Relaxed crystal structures

W3Co5B2 (Cmmm), relaxed in r2SCAN:
{"group": "Cmmm", "cell": {"a": 7.986, "b": 9.999, "c": 2.699}, "sites": [["W", "4i", 0, 0.2259, 0], ["W", "2b", 0.5, 0, 0], ["Co", "2d", 0, 0, 0.5], ["Co", "8q", 0.2707, 0.1316, 0.5], ["B", "4g", 0.1893, 0, 0]]}

Co2IrB (Cmcm), relaxed in r2SCAN:
{"group": "Cmcm", "cell": {"a": 2.766, "b": 8.399, "c": 7.076}, "sites": [["Ir", "4c", 0, 0.4215, 0.25], ["Co", "8f", 0, 0.1371, 0.0635], ["B", "4c", 0, 0.7253, 0.25]]}

WCo5Ir2B2 (C2/m), relaxed in r2SCAN:
{"group": "C2/m", "cell": {"a": 8.487, "b": 2.787, "c": 9.192, "beta": 92.32}, "sites": [["W", "2a", 0, 0, 0], ["Co", "2c", 0, 0, 0.5], ["Co", "4i", 0.2792, 0, 0.1123], ["Co", "4i", 0.2861, 0, 0.3978], ["Ir", "4i", 0.5631, 0, 0.2552], ["B", "4i", 0.8687, 0, 0.2526]]}

Co2PtB (Cmcm), relaxed in r2SCAN:
{"group": "Cmcm", "cell": {"a": 2.847, "b": 8.401, "c": 7.045}, "sites": [["Pt", "4c", 0, 0.4235, 0.25], ["Co", "8f", 0, 0.1413, 0.0666], ["B", "4c", 0, 0.7234, 0.25]]}

WCo2B (Cmcm), relaxed in r2SCAN:
{"group": "Cmcm", "cell": {"a": 3.192, "b": 8.221, "c": 6.134}, "sites": [["W", "4c", 0, 0.4402, 0.25], ["Co", "8f", 0, 0.1452, 0.0537], ["B", "4c", 0, 0.7287, 0.25]]}

UCo2B (Cmcm), relaxed in r2SCAN:
{"group": "Cmcm", "cell": {"a": 3.564, "b": 9.566, "c": 5.745}, "sites": [["U", "4c", 0, 0.4193, 0.25], ["Co", "8f", 0, 0.1563, 0.0431], ["B", "4c", 0, 0.7022, 0.25]]}

WReCo4B2 (Amm2), relaxed in r2SCAN:
{"group": "Amm2", "cell": {"a": 6.163, "b": 3.183, "c": 8.165}, "sites": [["W", "2a", 0, 0, 0.44], ["Re", "2b", 0.5, 0, 0.5591], ["Co", "4c", 0.1949, 0, 0.1444], ["Co", "4c", 0.3042, 0, 0.854], ["B", "2a", 0, 0, 0.7271], ["B", "2b", 0.5, 0, 0.2688]]}

TaRe3Co8B4 (Pm), relaxed in r2SCAN:
{"group": "Pm", "cell": {"a": 4.391, "b": 6.185, "c": 6.288, "beta": 109.41}, "sites": [["Ta", "1a", 0.657, 0, 0.781], ["Re", "1a", 0.1503, 0, 0.278], ["Re", "1b", 0.3325, 0.5, 0.2197], ["Re", "1b", 0.8346, 0.5, 0.722], ["Co", "2c", 0.2128, 0.1957, 0.9286], ["Co", "2c", 0.7102, 0.195, 0.4257], ["Co", "2c", 0.7791, 0.3061, 0.0762], ["Co", "2c", 0.2713, 0.3055, 0.5705], ["B", "1a", 0.0862, 0, 0.6296], ["B", "1a", 0.5822, 0, 0.1408], ["B", "1b", 0.8964, 0.5, 0.3664], ["B", "1b", 0.4014, 0.5, 0.8645]]}

TaWCo4B2 (P21/m), relaxed in r2SCAN:
{"group": "P2_1/m", "cell": {"a": 4.539, "b": 6.54, "c": 6.217, "beta": 114.22}, "sites": [["Ta", "2e", 0.6678, 0.25, 0.7791], ["W", "2e", 0.1635, 0.25, 0.2773], ["Co", "4f", 0.2164, 0.0584, 0.9255], ["Co", "4f", 0.719, 0.0577, 0.4294], ["B", "2e", 0.0968, 0.25, 0.6295], ["B", "2e", 0.5965, 0.25, 0.1388]]}

WCo4IrB2 (P21/m), relaxed in r2SCAN:
{"group": "P2_1/m", "cell": {"a": 4.472, "b": 6.776, "c": 6.031, "beta": 116.1}, "sites": [["W", "2e", 0.6591, 0.25, 0.7825], ["Ir", "2e", 0.1404, 0.25, 0.2848], ["Co", "4f", 0.2147, 0.0629, 0.9335], ["Co", "4f", 0.7057, 0.0593, 0.4247], ["B", "2e", 0.0941, 0.25, 0.6289], ["B", "2e", 0.599, 0.25, 0.1396]]}

TaWCo4B2 (Amm2), relaxed in r2SCAN:
{"group": "Amm2", "cell": {"a": 6.5, "b": 2.999, "c": 8.61}, "sites": [["Ta", "2a", 0, 0, 0.444], ["W", "2b", 0.5, 0, 0.5553], ["Co", "4c", 0.1925, 0, 0.1452], ["Co", "4c", 0.3084, 0, 0.8567], ["B", "2a", 0, 0, 0.7295], ["B", "2b", 0.5, 0, 0.266]]}

MnCo8Ir3B4 (Pm), relaxed in r2SCAN:
{"group": "Pm", "cell": {"a": 4.398, "b": 7.009, "c": 5.897, "beta": 116.61}, "sites": [["Mn", "1a", 0.632, 0, 0.789], ["Ir", "1a", 0.1078, 0, 0.294], ["Ir", "1b", 0.3426, 0.5, 0.2166], ["Ir", "1b", 0.841, 0.5, 0.7205], ["Co", "2c", 0.1911, 0.1839, 0.9364], ["Co", "2c", 0.6838, 0.1872, 0.4354], ["Co", "2c", 0.77, 0.3101, 0.0758], ["Co", "2c", 0.2669, 0.3112, 0.5755], ["B", "1a", 0.0671, 0, 0.6425], ["B", "1a", 0.5634, 0, 0.1433], ["B", "1b", 0.8897, 0.5, 0.3695], ["B", "1b", 0.3896, 0.5, 0.868]]}

FeCo8Ir3B4 (Pm), relaxed in r2SCAN:
{"group": "Pm", "cell": {"a": 4.398, "b": 6.979, "c": 5.888, "beta": 116.8}, "sites": [["Fe", "1a", 0.625, 0, 0.791], ["Ir", "1a", 0.1033, 0, 0.295], ["Ir", "1b", 0.3357, 0.5, 0.2178], ["Ir", "1b", 0.837, 0.5, 0.7213], ["Co", "2c", 0.1778, 0.1821, 0.9362], ["Co", "2c", 0.6779, 0.1851, 0.4419], ["Co", "2c", 0.7617, 0.308, 0.0744], ["Co", "2c", 0.2645, 0.3099, 0.5783], ["B", "1a", 0.0701, 0, 0.644], ["B", "1a", 0.5594, 0, 0.1429], ["B", "1b", 0.8833, 0.5, 0.3701], ["B", "1b", 0.3835, 0.5, 0.8698]]}

FeCo8Ir3B4 (Pm), relaxed in r2SCAN:
{"group": "Pm", "cell": {"a": 5.358, "b": 6.843, "c": 4.419, "beta": 90.25}, "sites": [["Fe", "1a", 0.028, 0, 0.866], ["Ir", "1a", 0.5265, 0, 0.6271], ["Ir", "1b", 0.9781, 0.5, 0.1203], ["Ir", "1b", 0.4718, 0.5, 0.3552], ["Co", "2c", 0.1775, 0.1841, 0.3368], ["Co", "2c", 0.6962, 0.1868, 0.1324], ["Co", "2c", 0.8246, 0.3085, 0.6315], ["Co", "2c", 0.3211, 0.3055, 0.8467], ["B", "1a", 0.8817, 0, 0.413], ["B", "1a", 0.3983, 0, 0.0889], ["B", "1b", 0.1201, 0.5, 0.5783], ["B", "1b", 0.6201, 0.5, 0.902]]}
